Relaxed structures: P-3m1 BaMg2Bi2(10-11) on F-43m BeTe(110)

2 cells of BaMg2Bi2(10-11) on 4 of BeTe(110), with [11-2-3] along [1-1-1]; the film is strained by +4.6% and −4.3% in the plane and +0.3% along its normal. The learned potential PET-MAD placed the film on the substrate, for up to three pairs of terminations. DFT then relaxed up to 6 Å on each side of the interface, with the rest of the substrate held and the rest of the film rigid, and the same atoms of each slab alone.

The interface (12 Ba, 40 Be, 24 Bi, 24 Mg and 40 Te atoms), relaxed in r2SCAN+rVV10:
140
Lattice="7.983 5.6448 0 -7.983 5.6448 0 0 0 56" pbc="T T F"
Te 0.005 1.301 7.555
Te -3.986 6.946 7.555
Te 0.005 6.946 7.555
Te 3.997 6.946 7.555
Be -1.99 2.413 8.196
Be 2.001 2.413 8.196
Be -1.991 8.058 8.196
Be 2.001 8.058 8.196
Be 0.002 0.013 9.636
Be -3.989 5.658 9.636
Be 0.002 5.658 9.636
Be 3.994 5.658 9.636
Te -5.985 4.237 9.719
Te -1.993 4.237 9.719
Te 1.998 4.237 9.719
Te 5.99 4.237 9.719
Te 0.002 1.399 11.683
Be -1.994 2.812 11.71
Be 1.998 2.812 11.71
Te -3.99 7.044 11.683
Te 0.002 7.044 11.683
Te 3.993 7.044 11.683
Be -1.994 8.457 11.71
Be 1.998 8.457 11.71
Be 0 0 13.68
Te -5.987 4.234 13.68
Te -1.996 4.234 13.68
Te 1.996 4.234 13.68
Te 5.987 4.234 13.68
Be -3.992 5.645 13.68
Be 0 5.645 13.68
Be 3.991 5.645 13.68
Te 0 1.411 15.675
Be -1.996 2.822 15.675
Be 1.996 2.822 15.675
Te -3.992 7.056 15.675
Te 0 7.056 15.675
Te 3.991 7.056 15.675
Be -1.996 8.467 15.675
Be 1.996 8.467 15.675
Be 0 0 17.671
Te -5.987 4.234 17.671
Te -1.996 4.234 17.671
Te 1.996 4.234 17.671
Te 5.987 4.234 17.671
Be -3.992 5.645 17.671
Be 0 5.645 17.671
Be 3.991 5.645 17.671
Te 0 1.411 19.667
Be -1.996 2.822 19.667
Be 1.996 2.822 19.667
Te -3.992 7.056 19.667
Te 0 7.056 19.667
Te 3.991 7.056 19.667
Be -1.996 8.467 19.667
Be 1.996 8.467 19.667
Te 5.982 4.245 21.638
Be -3.988 5.634 21.637
Be -0.003 5.633 21.634
Be 0.002 11.278 21.638
Te -2 4.217 21.669
Te 1.999 4.233 21.663
Be 3.987 5.669 21.71
Te 2.001 9.873 21.653
Te -0.007 1.409 23.635
Te -3.985 7.088 23.629
Te 0.007 7.082 23.616
Be -1.991 8.484 23.611
Be 2.033 8.457 23.642
Be -2.01 2.81 23.686
Be 1.975 2.832 23.67
Te 3.985 7.038 23.766
Be -0.009 5.24 25.087
Be -3.929 5.325 25.208
Be -0.034 11.002 25.286
Te -2.064 9.807 25.646
Te 1.969 4.119 25.732
Te 2.016 9.849 25.659
Te -1.971 4.128 25.765
Be 3.927 5.57 25.813
Mg 2.543 8.555 28.211
Mg 6.632 5.455 28.395
Bi 3.755 6.015 28.506
Ba -3.965 8.176 28.788
Ba -0.024 5.204 28.886
Bi -0.276 8.561 28.9
Bi 0.398 1.854 29.139
Bi -3.645 4.851 29.302
Mg -2.471 2.299 30.083
Mg -6.51 5.025 30.2
Mg 3.367 5.539 31.632
Mg -0.622 8.288 31.717
Bi -3.548 8.619 32.405
Bi 0.479 5.736 32.453
Ba 0.803 2.35 32.713
Ba -3.21 5.212 32.76
Bi 5.136 7.426 33.018
Bi 1.144 10.249 33.018
Mg 6.214 4.87 33.855
Mg 2.223 7.692 33.855
Mg 0.151 5.453 35.404
Mg -3.841 8.275 35.404
Bi 1.23 2.896 36.241
Bi -2.762 5.718 36.241
Ba -2.428 2.315 36.51
Ba -6.42 5.137 36.51
Bi 5.894 4.557 36.78
Bi 1.903 7.38 36.78
Mg 2.981 4.823 37.616
Mg -1.01 7.645 37.616
Mg 0.909 2.584 39.165
Mg -3.082 5.406 39.165
Bi -2.003 2.849 40.002
Bi -5.995 5.672 40.002
Ba 6.314 5.091 40.271
Ba 2.322 7.913 40.271
Bi 2.661 4.51 40.541
Bi -1.33 7.333 40.541
Mg -0.252 4.776 41.377
Mg -4.243 7.598 41.377
Mg -2.324 2.537 42.926
Mg -6.315 5.359 42.926
Bi 6.739 5.625 43.764
Bi 2.747 8.447 43.764
Ba 3.081 5.044 44.032
Ba -0.911 7.866 44.032
Bi -0.561 4.43 44.333
Bi -4.553 7.252 44.333
Mg 0.51 1.86 45.205
Mg -3.482 4.683 45.205
Mg 6.414 5.175 46.658
Mg 2.423 7.997 46.658
Bi 3.524 5.492 47.557
Bi -0.468 8.315 47.557
Ba -0.119 4.965 47.822
Ba -4.111 7.788 47.822
Bi 0.179 1.567 48.146
Bi -3.813 4.39 48.146
Mg 5.28 7.482 48.442
Mg 1.289 10.304 48.442

The strained slab of P-3m1 BaMg2Bi2(10-11) alone (12 Ba, 24 Bi and 24 Mg atoms), relaxed in r2SCAN+rVV10:
60
Lattice="7.983 5.6448 0 -7.983 5.6448 0 0 0 33.6" pbc="T T F"
Mg 6.584 5.558 6.767
Mg 2.592 8.38 6.768
Bi 3.694 5.822 7.039
Bi -0.298 8.644 7.039
Ba 0.014 5.267 7.403
Ba -3.977 8.09 7.404
Bi 0.373 1.92 7.612
Bi -3.619 4.742 7.612
Mg -2.52 2.23 8.55
Mg -6.512 5.052 8.55
Mg 3.373 5.526 10.001
Mg -0.618 8.348 10.001
Bi 0.458 5.782 10.861
Bi -3.533 8.604 10.861
Ba 0.782 2.365 11.155
Ba -3.209 5.187 11.155
Bi 5.144 7.415 11.434
Bi 1.153 10.237 11.434
Mg 6.223 4.858 12.27
Mg 2.231 7.68 12.27
Mg 0.159 5.441 13.819
Mg -3.832 8.263 13.819
Bi 1.238 2.884 14.656
Bi -2.753 5.707 14.656
Ba -2.419 2.303 14.925
Ba -6.411 5.126 14.925
Bi 5.903 4.545 15.195
Bi 1.911 7.368 15.195
Mg 2.99 4.811 16.031
Mg -1.002 7.634 16.031
Mg 0.918 2.572 17.58
Mg -3.074 5.394 17.58
Bi -1.994 2.838 18.417
Bi -5.986 5.66 18.417
Ba 6.322 5.079 18.686
Ba 2.331 7.901 18.686
Bi 2.67 4.499 18.956
Bi -1.322 7.321 18.956
Mg -0.243 4.764 19.792
Mg -4.235 7.587 19.792
Mg -2.315 2.525 21.341
Mg -6.307 5.347 21.341
Bi 6.747 5.613 22.179
Bi 2.756 8.436 22.179
Ba 3.089 5.032 22.448
Ba -0.902 7.855 22.448
Bi -0.553 4.418 22.748
Bi -4.544 7.241 22.748
Mg 0.518 1.849 23.62
Mg -3.473 4.671 23.62
Mg 6.423 5.163 25.073
Mg 2.431 7.986 25.073
Bi 3.533 5.481 25.972
Bi -0.459 8.303 25.972
Ba -0.111 4.953 26.237
Ba -4.102 7.776 26.237
Bi 0.187 1.556 26.561
Bi -3.804 4.378 26.561
Mg 5.289 7.47 26.857
Mg 1.297 10.293 26.857
